Relaxed surfaces of Sc2Ge2O7 (P-1)

Miller indices refer to the conventional cell with roughly a = 6.6 Å, b = 6.6 Å, c = 12.8 Å, alpha = 98.4°, beta = 89.3°, gamma = 78.6°. A slab's termination, or an adsorbate's site, needn't be the most stable one. Unless it was free, the lattice is the bulk crystal's, which may come from another functional.

A (01-2) slab (24 Ge, 84 O and 24 Sc atoms), relaxed in r2SCAN:
132
Lattice="6.5741 0 0 -3.0936 16.3181 0 0 0 29.4586" pbc="T T F"
O -1.074 16.241 6.631
O 5.685 0.694 7.18
Sc 0.775 16.065 7.33
O 2.336 8.221 7.506
Ge 0.717 0.219 7.714
O -1.393 7.379 7.704
Sc 0.559 7.603 8.073
O 0.974 1.929 8.422
O 0.995 14.484 8.402
Ge 3.765 8.016 8.455
O 1.16 5.89 8.669
O 1.457 11.165 8.718
O 3.629 1.075 8.751
O 4.259 9.74 8.799
Sc 5.377 2.301 8.913
O -2.487 15.36 8.981
O 3.398 3.603 9.117
Ge 2.428 2.193 9.396
Ge 3.08 11.004 9.35
O -2.09 12.13 9.37
Sc -0.339 10.737 9.541
O 5.707 4.172 9.586
O 0.217 8.733 9.792
Ge 0.457 5.184 10.06
O 3.41 7.254 10.059
Ge 1.074 14.351 10.107
Sc -2.309 13.949 10.34
Sc 3.876 5.138 10.417
O 5.94 1.653 10.59
O 2.29 13.227 10.652
O -0.727 6.269 10.88
O -0.442 14.178 10.913
O 2.806 10.479 11.007
O 1.406 15.842 11.026
O 2.276 1.818 11.078
O 1.789 4.732 11.083
Ge -0.248 7.935 11.317
O -0.006 11.159 11.449
Ge 5.831 0.463 11.804
Sc 3.03 8.599 11.901
O -1.575 8.739 12.012
O -2.44 15.698 11.961
Sc 2.776 0.079 12.113
O 3.957 4.139 12.273
O 1.174 7.677 12.287
Sc 2.154 11.959 12.345
O -2.306 12.698 12.428
Sc 1.969 3.332 12.635
O 0.033 3.078 12.833
Ge -1 11.586 12.841
O 4.873 0.765 13.235
Ge 5.253 3.918 13.437
O 2.428 10.157 13.41
O 2.293 1.507 13.533
O 3.27 7.189 13.527
O 2.232 13.953 13.481
O 0.429 12.326 13.644
O -0.753 5.604 13.717
O -0.399 15.094 13.673
Sc -2.451 14.456 13.815
O -1.531 10.601 14.135
Sc 1.298 6.628 14.227
Ge 4.764 6.9 14.378
Ge 0.707 13.939 14.355
O 1.842 4.587 14.479
O -0.389 7.908 14.607
O -2.721 16.204 14.852
O 4.716 3.207 14.98
Ge 1.793 0.893 15.081
Ge 2.757 10.173 15.104
Sc 5.26 1.166 15.231
O -1.579 13.511 15.323
Sc -0.659 9.655 15.644
O 0.736 2.19 15.742
O 3.863 9.018 15.786
O 3.035 11.786 15.815
O 3.287 0.605 15.931
O 4.265 6.287 15.926
Ge 1.304 3.875 16.022
O 1.231 10.159 15.978
O 1.036 13.955 16.049
O 1.684 7.029 16.223
O -0.05 4.716 16.626
Ge -2.111 12.526 16.617
Sc 4.589 4.462 16.824
O -0.805 11.414 17.031
Sc 1.31 12.153 17.113
O 5.383 0.116 17.172
O 2.6 3.655 17.186
Sc 3.782 7.714 17.345
O -1.535 15.372 17.447
O -0.67 8.414 17.498
Sc 0.434 15.513 17.558
Ge 0.726 7.33 17.655
O 3.47 12.953 18.01
Ge -2.863 16.176 18.142
O 4.769 3.062 18.375
O 4.282 5.976 18.381
O 2.058 8.27 18.432
O 3.906 9.934 18.546
O 0.658 13.633 18.452
O 0.71 1.525 18.579
O 1.174 10.885 18.807
O 0.617 6.141 18.869
Sc 2.682 2.656 19.042
Sc -0.801 10.162 19.118
O 3.148 0.54 19.4
Ge -0.474 2.609 19.399
Ge 2.39 9.761 19.351
O 3.247 15.379 19.667
O 0.851 3.622 19.873
Sc 3.802 13.375 19.917
Ge 4.129 5.601 20.063
O -1.02 11.982 20.089
Ge 0.384 13.108 20.108
O 3.159 4.191 20.342
Sc 1.18 5.493 20.546
O -0.623 8.752 20.477
O 2.928 6.718 20.708
O 2.007 12.947 20.741
O -0.795 14.372 20.659
O 5.398 1.904 20.79
O -0.991 5.865 21.037
Ge -0.302 16.096 21.004
O 2.469 9.628 21.057
Sc 5.999 0.19 21.386
Ge -0.733 7.574 21.744
O 1.376 0.415 21.755
O 1.128 15.89 21.953
Sc 2.688 8.047 22.129
O 0.872 7.1 22.279
O 4.538 7.871 22.828

A (010) slab (16 Ge, 56 O and 16 Sc atoms), relaxed in r2SCAN with the first 36 atoms held:
88
Lattice="6.5741 0 0 -0.0167 12.5189 0 0 0 28.0639" pbc="T T F"
O 6.162 1.857 11.709
Ge 0.957 3.051 11.676
Ge 2.853 8.462 11.675
Sc 6.1 9.404 11.705
O 3.85 5.085 11.989
Sc 4.489 3.092 12.26
O 6.486 4.313 12.337
Ge 5.853 0.293 12.504
O 4.218 9.065 12.591
O 2.258 2.533 12.76
O 2.239 7.195 12.813
O 4.327 0.947 13.079
Sc 2.431 0.324 13.227
Sc 0.25 6.181 13.342
Ge 3.338 5.908 13.429
O 0.36 0.001 13.827
O 6.359 9.66 13.835
O 2.679 10.949 13.958
O 1.92 5.11 14.106
O 4.256 3.539 14.237
O 4.814 6.4 14.229
Ge 1.261 10.152 14.635
Sc 4.348 9.878 14.722
Sc 2.184 3.216 14.837
O 0.288 2.593 14.985
O 2.358 1.007 15.304
O 2.36 8.864 15.251
O 0.381 6.994 15.473
Ge 5.337 3.247 15.56
O 4.686 11.746 15.727
Sc 0.126 0.448 15.804
O 0.749 10.974 16.075
Ge 3.658 0.489 16.388
O 5.027 1.683 16.354
Sc 5.072 6.655 16.359
Ge 1.746 7.597 16.389
O 1.238 9.536 7.421
O 4.73 8.698 7.557
O 2.667 2.197 7.726
Ge 6.357 8.912 8.166
O 5.43 1.454 8.319
Sc 0.838 1.834 8.448
Sc 2.896 8.882 8.432
Ge 3.899 2.078 8.927
O 0.756 7.591 8.887
O 0.826 12.379 8.984
O 5.344 5.708 9.323
O 3.275 10.651 9.366
Sc 5.333 11.8 9.45
O 5.955 9.906 9.605
O 3.629 0.549 9.857
O 1.332 2.74 10.035
Ge 0.172 6.38 10.05
Ge 2.215 11.911 9.97
Sc 3.551 5.445 10.073
O 4.068 3.314 10.154
O 1.569 5.386 10.242
O 3.345 7.708 10.159
O 5.514 11.505 11.437
O 1.513 9.516 11.474
O 1.651 12.281 11.542
O 6.335 7.214 11.607
O 2.948 3.778 16.522
O 4.838 8.845 16.457
O 5.659 4.555 16.627
O 3.086 6.543 16.59
O 3.03 10.673 17.822
O 0.547 0.226 17.91
O 1.254 8.351 17.905
O 3.283 0.8 18.029
Ge 4.426 9.679 18.014
Sc 1.047 10.614 17.991
Ge 2.383 4.148 18.094
O 0.986 2.991 18.207
O 5.218 6.153 18.459
Sc 5.84 4.259 18.614
O 1.323 5.408 18.698
O 5.829 10.351 18.741
Ge 0.717 1.463 19.137
O 3.773 3.68 19.08
O 3.842 8.468 19.177
Sc 3.777 1.707 19.615
Sc 1.702 7.177 19.632
O 5.759 2.086 19.745
Ge 4.816 7.147 19.898
O 1.948 1.343 20.337
O 6.443 7.362 20.507
O 3.361 6.523 20.643
